Relaxed structures: Ge/GaAs0.6875P0.3125 on GaAs(110)

Each layer is strained to the substrate's lattice, and an alloy is one quasirandom cell.

A superlattice of the two layers (As22Ga32Ge64P10), relaxed in r2SCAN:
128
Lattice="7.9917 0 0 0 11.302 0 0 0 31.6776" pbc="T T T"
Ge 5.988 9.915 0.947
Ge 0.001 0.034 0.983
Ge 1.993 4.263 0.952
Ge 5.999 4.263 0.955
Ge 0 5.682 1.033
Ge 3.996 5.696 0.96
Ge 2.003 9.914 0.955
Ge 3.995 0.022 1.056
Ge 0 1.509 2.957
Ge 3.996 1.51 2.997
Ge 2.001 2.927 2.998
Ge 5.991 2.927 2.999
Ge 0.001 7.149 2.991
Ge 3.996 7.149 2.953
Ge 1.995 8.565 2.988
Ge 5.997 8.565 2.984
Ge 0 0.082 4.959
Ge 3.996 0.081 4.984
Ge 1.998 4.319 5.002
Ge 5.995 4.32 5.001
Ge 0 5.732 4.988
Ge 3.996 5.733 4.964
Ge 1.999 9.968 4.99
Ge 5.994 9.968 4.99
Ge 0 1.489 6.968
Ge 3.997 1.49 6.983
Ge 1.999 2.904 6.995
Ge 5.994 2.904 6.993
Ge 0 7.146 6.983
Ge 3.997 7.145 6.969
Ge 1.998 8.559 6.99
Ge 5.995 8.559 6.994
Ge 0.001 0.08 8.972
Ge 3.996 0.08 8.979
Ge 1.998 4.319 8.992
Ge 5.995 4.318 8.989
Ge 0 5.732 8.978
Ge 3.997 5.733 8.971
Ge 1.999 9.969 8.99
Ge 5.994 9.967 9.001
Ge 0.001 1.495 10.97
Ge 3.996 1.495 10.971
Ge 1.999 2.911 10.995
Ge 5.994 2.908 10.988
Ge 0.002 7.143 10.974
Ge 3.995 7.142 10.974
Ge 1.998 8.558 10.992
Ge 5.994 8.555 11.008
Ge 0 0.093 12.971
Ge 3.996 0.093 12.967
Ge 1.998 4.328 13
Ge 5.995 4.333 12.982
Ge 3.999 5.747 12.981
Ge 7.989 5.747 12.976
Ge 1.999 9.98 12.99
Ge 5.994 9.983 13.01
Ge 5.993 2.859 14.935
Ge 4.007 1.435 14.999
Ge 7.981 1.437 15.008
Ge 1.999 2.839 14.954
Ge 4.002 7.105 15.015
Ge 7.987 7.103 15.006
Ge 1.997 8.502 14.95
Ge 5.995 8.534 15.004
Ga 0 5.638 16.941
Ga 4.05 11.238 16.915
Ga 7.938 11.243 16.935
As 1.999 4.2 16.992
As 5.993 4.201 16.989
Ga 3.996 5.642 16.96
P 5.994 9.846 16.987
As 1.998 9.862 16.987
As 4.003 1.291 18.947
Ga 2 2.707 18.937
Ga 5.991 2.718 18.945
Ga 5.995 8.473 18.95
As 7.984 1.293 18.979
As 4.004 7.029 18.984
As 7.983 7.031 18.95
Ga 1.996 8.435 18.989
As 1.998 4.166 20.905
As 5.993 4.169 20.905
Ga 7.986 5.581 20.905
P 1.998 9.818 20.918
P 5.992 9.819 20.917
Ga 3.997 11.142 20.91
Ga 4.001 5.606 20.973
Ga 7.989 11.167 20.972
Ga 6.041 2.693 22.847
Ga 2.044 8.394 22.819
As 4.002 1.313 22.856
P 7.982 1.303 22.867
Ga 1.948 2.681 22.854
P 4.002 7.027 22.87
As 7.985 7.03 22.86
Ga 5.948 8.427 22.853
As 1.997 4.167 24.797
As 5.994 4.167 24.8
Ga 0 5.59 24.826
Ga 3.995 5.614 24.78
As 1.998 9.822 24.803
P 5.992 9.818 24.791
Ga 4.042 11.183 24.823
Ga 7.944 11.204 24.781
As 4.004 1.307 26.801
As 7.983 1.303 26.798
Ga 2.001 2.724 26.769
Ga 5.989 2.738 26.783
As 4.005 7.028 26.794
As 7.982 7.032 26.798
Ga 1.995 8.438 26.816
Ga 5.996 8.479 26.761
As 1.999 4.159 28.737
Ga 7.988 5.564 28.747
P 2 9.81 28.743
P 5.992 9.811 28.722
As 5.992 4.159 28.754
Ga 3.999 5.593 28.791
Ga 3.997 11.134 28.755
Ga 7.99 11.157 28.795
P 0.001 1.329 30.68
As 3.995 1.35 30.686
Ga 1.943 2.738 30.728
Ga 6.049 2.733 30.735
P 3.995 7.037 30.676
As 0.001 7.055 30.682
Ga 2.052 8.446 30.685
Ga 5.94 8.446 30.671
